Relaxed structures from a DFT study of an O vacancy holding one H in amorphous In-Ga oxide (In:Ga = 1:2)

They can include metastable forms and reference structures, such as a clean host or a free molecule. Learned potentials proposed many of the starting structures, and made any amorphous part.

A periodic cell (Ga48HIn24O107, charge +1), relaxed in r2SCAN:
180
Lattice="13.0232 0 0 0 13.0232 0 0 0 13.0232" pbc="T T T"
In 10.196 5.239 0.112
O 2.259 10.429 0.072
O 0.484 7.202 0.171
Ga 9.293 8.17 0.497
O 9.582 10.037 0.496
Ga 11.312 10.648 0.454
O 9.319 3.361 0.612
O 2.968 1.105 0.672
O 0.52 2.255 0.693
O 12.034 4.385 0.733
O 8.465 6.401 0.67
Ga 2.694 12.244 0.677
Ga 7.486 3.441 0.977
O 8.952 12.491 1.032
In 2.231 8.418 1.097
In 3.518 4.818 1.155
Ga 0.476 5.675 1.238
O 11.108 1.326 1.319
O 6.709 1.789 1.322
O 6.873 9.521 1.459
In 5.082 10.643 1.481
In 5.85 7.583 1.631
O 0.963 12.671 1.561
Ga 8.15 10.888 1.723
Ga 12.002 2.924 2.029
O 5.208 5.602 2.002
O 6.55 12.166 1.982
Ga 1.718 1.641 2.093
O 2.158 6.247 2.082
O 4.184 8.783 2.083
O 11.623 11.046 2.2
O 3.504 11.697 2.249
O 9.443 8.352 2.412
O 2.736 3.465 2.629
O 7.708 4.099 2.74
In 10.124 12.964 2.696
O 1.675 9.331 2.849
Ga 6.765 0.772 2.946
O 12.857 5.239 2.986
In 0.622 11.151 3.03
O 10.011 5.673 3.083
O 0.247 2.233 3.174
O 6.931 6.932 3.311
Ga 6.223 5.031 3.433
Ga 8.762 7.014 3.398
O 2.754 1.024 3.503
O 10.767 2.971 3.527
O 8.935 11.037 3.482
In 10.658 9.606 3.561
O 8.457 0.919 3.678
Ga 9.311 4.03 3.713
Ga 3.914 2.394 3.777
In 1.712 5.051 3.889
Ga 11.605 6.186 3.927
O 5.279 0.891 4.047
O 11.942 7.956 3.952
Ga 3.306 9.21 3.983
Ga 3.493 12.393 3.989
O 5.228 3.626 4.099
O 4.431 10.702 4.432
O 11.213 0.075 4.489
O 1.797 11.815 4.547
O 12.408 10.372 4.628
O 4.41 7.914 4.891
In 12.24 2.032 4.955
O 8.695 7.244 5.237
Ga 0.242 8.622 5.195
O 3.144 5.338 5.266
O 6.317 5.399 5.41
O 0.865 6.675 5.419
In 6.406 7.513 5.38
O 2.045 9.016 5.403
O 8.846 4.384 5.473
O 0.561 3.921 5.564
In 9.119 1.167 5.656
O 3.527 2.594 5.684
O 11.234 5.689 5.722
O 10.084 9.921 5.655
In 8.169 10.964 5.654
Ga 11.332 11.611 5.697
Ga 4.613 4.451 5.78
O 6.856 9.39 6.086
In 5.35 1.316 6.221
O 0.758 1.358 6.196
O 7.377 2.107 6.159
Ga 4.885 11.106 6.167
O 6.419 12.211 6.246
O 3.743 12.645 6.167
In 2.916 7.229 6.265
Ga 1.836 2.798 6.415
Ga 12.932 5.451 6.425
Ga 9.486 6.015 6.378
O 10.751 2.151 6.478
Ga 7.266 3.926 6.46
O 9.614 12.334 6.532
In 1.627 12.545 6.451
O 12.375 8.455 6.935
O 12.726 11.729 6.877
Ga 10.591 8.895 7.114
O 5.494 3.597 7.178
O 4.232 6.037 7.51
O 4.826 10.03 7.727
O 9.701 7.391 7.769
O 8.291 5.007 7.866
O 2.237 8.313 8.039
Ga 6.661 9.353 7.991
O 7.814 10.922 7.988
O 2.146 3.366 8.101
H 7.673 5.727 8.127
O 5.565 0.864 8.206
O 0.122 5.699 8.204
Ga 11.029 1.875 8.256
O 10.515 10.276 8.338
Ga 6.666 12.379 8.32
In 0.334 7.774 8.633
Ga 9.464 11.889 8.609
Ga 12.63 12.136 8.642
Ga 5.546 6.785 8.671
O 1.259 12.97 8.661
O 11.08 0.097 8.831
In 3.939 4.301 8.799
O 12.364 2.994 8.91
Ga 3.512 9.289 8.873
O 8.218 0.279 8.959
Ga 0.863 4.212 9.233
O 9.774 2.729 9.405
O 4.484 7.964 9.745
O 7.332 9.026 9.691
O 12.824 10.642 9.723
Ga 8.694 4.403 9.838
In 9.039 7.793 9.835
Ga 5.077 0.922 9.948
O 2.34 5.164 9.926
O 5.644 11.948 9.874
O 5.397 5.365 9.964
O 7.319 3.251 10.082
Ga 11.105 10.112 10.142
O 4.519 2.764 10.195
O 2.997 10.445 10.219
Ga 1.714 0.613 10.279
Ga 8.073 1.566 10.276
O 11.014 8.278 10.332
Ga 11.355 3.517 10.414
O 8.01 6.091 10.373
O 9.678 11.209 10.505
O 3.496 0.341 10.75
O 0.625 7.891 10.665
O 12.9 4.606 10.904
O 1.49 2.341 10.996
O 10.11 4.723 11.049
Ga 5.787 3.911 11.134
Ga 4.441 11.289 11.089
O 6.393 1.197 11.271
In 1.158 10.462 11.338
Ga 7.195 9.788 11.419
In 1.746 6.259 11.499
Ga 4.653 7.998 11.56
O 0.995 12.58 11.616
O 9.039 0.958 11.775
O 11.673 2.278 11.81
O 5.349 9.705 11.79
Ga 12.188 7.901 11.925
O 8.266 8.325 11.918
In 3.349 2.219 12.004
Ga 7.416 6.287 12.147
Ga 9.325 12.111 12.132
O 7.547 11.43 12.165
Ga 0.387 3.389 12.255
O 12.36 9.718 12.311
O 3.139 7.496 12.443
O 7.014 4.427 12.504
O 11.203 12.194 12.494
O 4.435 3.83 12.6
O 5.838 7.077 12.602
Ga 10.148 1.934 12.848
O 4.595 12.008 12.827
In 6.51 0.092 13.004
In 12.745 0.434 13.017
O 1.63 4.683 13.004
O 10.834 7.23 12.96

A periodic cell (Ga48HIn24O107, charge +1), relaxed in HSE06:
180
Lattice="13.0232 0 0 0 13.0232 0 0 0 13.0232" pbc="T T T"
In 12.745 0.425 0.017
In 10.22 5.231 0.077
O 2.277 10.46 0.051
O 0.505 7.207 0.174
Ga 9.316 8.15 0.49
O 9.598 10.014 0.487
Ga 11.325 10.625 0.459
O 9.321 3.368 0.581
O 8.502 6.38 0.65
O 2.95 1.098 0.661
O 0.513 2.244 0.693
Ga 2.702 12.244 0.702
O 12.036 4.386 0.751
Ga 7.5 3.442 0.974
O 8.973 12.458 1.047
In 2.233 8.442 1.069
In 3.521 4.802 1.167
Ga 0.488 5.682 1.239
O 11.096 1.322 1.324
O 6.74 1.779 1.311
O 6.863 9.529 1.476
In 5.095 10.659 1.503
In 5.833 7.591 1.637
O 0.961 12.651 1.567
Ga 8.164 10.868 1.73
Ga 11.993 2.916 2.025
O 5.201 5.613 2.001
O 6.563 12.175 1.98
Ga 1.722 1.649 2.096
O 2.174 6.229 2.078
O 4.185 8.796 2.07
O 11.625 11.012 2.207
O 3.527 11.708 2.26
O 9.449 8.349 2.411
O 2.735 3.455 2.631
O 7.71 4.098 2.741
In 10.12 12.953 2.704
O 1.695 9.354 2.814
Ga 6.777 0.779 2.942
O 12.872 5.274 2.99
In 0.604 11.135 3.037
O 10.005 5.684 3.11
O 0.239 2.227 3.166
O 6.929 6.94 3.304
Ga 6.224 5.04 3.423
Ga 8.758 7.024 3.402
O 2.776 1.021 3.488
O 10.769 2.984 3.527
O 8.933 11.019 3.492
In 10.656 9.599 3.571
O 8.466 0.907 3.686
Ga 9.314 4.043 3.721
Ga 3.924 2.393 3.785
In 1.717 5.056 3.881
Ga 11.604 6.188 3.933
O 11.93 7.956 3.979
Ga 3.302 9.205 3.972
Ga 3.456 12.382 4.004
O 5.311 0.934 4.057
O 5.208 3.656 4.091
O 4.402 10.701 4.449
O 11.227 0.059 4.472
O 1.76 11.831 4.547
O 12.401 10.361 4.638
In 12.238 2.013 4.94
O 4.416 7.923 4.892
O 8.684 7.239 5.239
Ga 0.228 8.612 5.217
O 3.142 5.346 5.252
O 6.316 5.409 5.402
O 0.863 6.673 5.445
In 6.405 7.515 5.382
O 2.034 8.992 5.373
O 0.573 3.919 5.55
O 8.843 4.391 5.479
In 9.104 1.168 5.659
O 3.531 2.596 5.684
O 11.233 5.687 5.726
O 10.087 9.921 5.662
In 8.168 10.954 5.664
Ga 11.327 11.608 5.694
Ga 4.613 4.468 5.775
O 6.883 9.373 6.1
O 3.719 12.648 6.15
In 5.357 1.328 6.219
O 0.762 1.371 6.181
O 7.38 2.116 6.163
In 2.921 7.229 6.248
Ga 4.865 11.12 6.176
O 6.407 12.199 6.25
Ga 1.841 2.806 6.412
Ga 12.932 5.43 6.415
Ga 9.486 6.022 6.378
In 1.608 12.56 6.449
O 10.75 2.13 6.458
Ga 7.262 3.936 6.459
O 9.596 12.336 6.507
O 12.719 11.743 6.875
O 12.381 8.46 6.963
Ga 10.596 8.899 7.123
O 5.495 3.607 7.163
O 4.211 6.024 7.507
O 4.828 10.035 7.728
O 9.708 7.394 7.774
O 8.289 5.005 7.873
O 2.253 8.319 8.022
Ga 6.664 9.361 7.995
O 7.808 10.939 7.991
O 2.148 3.369 8.099
H 7.68 5.724 8.135
O 5.54 0.857 8.195
Ga 11.023 1.885 8.242
O 0.124 5.672 8.191
O 10.51 10.297 8.324
Ga 6.655 12.386 8.318
In 0.377 7.724 8.607
Ga 9.454 11.907 8.608
Ga 12.621 12.144 8.64
Ga 5.531 6.782 8.654
O 1.248 12.979 8.658
O 11.07 0.106 8.8
In 3.929 4.302 8.808
O 12.367 2.979 8.907
Ga 3.518 9.29 8.878
O 8.203 0.291 8.957
Ga 0.863 4.203 9.238
O 9.781 2.738 9.395
O 4.484 7.962 9.744
O 7.36 9.037 9.686
O 12.805 10.671 9.747
Ga 8.698 4.394 9.84
In 9.031 7.779 9.841
Ga 5.065 0.916 9.944
O 2.332 5.166 9.93
O 5.396 5.356 9.949
O 5.618 11.957 9.863
O 7.335 3.243 10.126
Ga 11.087 10.127 10.115
O 4.528 2.765 10.198
O 2.993 10.443 10.225
Ga 1.706 0.634 10.271
Ga 8.056 1.549 10.297
Ga 11.36 3.501 10.409
O 8.02 6.08 10.39
O 10.962 8.323 10.38
O 9.688 11.245 10.495
O 0.576 7.811 10.635
O 3.483 0.357 10.751
O 12.9 4.58 10.902
O 1.502 2.352 10.999
O 10.124 4.721 11.032
Ga 5.781 3.918 11.138
Ga 4.447 11.277 11.097
O 6.386 1.169 11.269
In 1.153 10.526 11.344
Ga 7.206 9.779 11.424
In 1.746 6.253 11.506
Ga 4.657 7.999 11.558
O 0.956 12.616 11.594
O 9.039 0.948 11.786
O 11.668 2.278 11.815
O 5.362 9.701 11.764
Ga 12.197 7.914 11.923
O 8.256 8.313 11.93
In 3.349 2.21 12.003
Ga 9.338 12.102 12.142
Ga 7.415 6.286 12.159
O 7.561 11.422 12.166
Ga 0.391 3.383 12.258
O 3.127 7.522 12.418
O 12.427 9.708 12.357
O 6.984 4.436 12.523
O 11.212 12.178 12.517
O 4.412 3.822 12.602
O 5.841 7.09 12.613
Ga 10.15 1.931 12.846
O 4.616 11.999 12.832
In 6.517 0.077 13.002
O 1.625 4.684 13.003
O 10.859 7.219 12.959
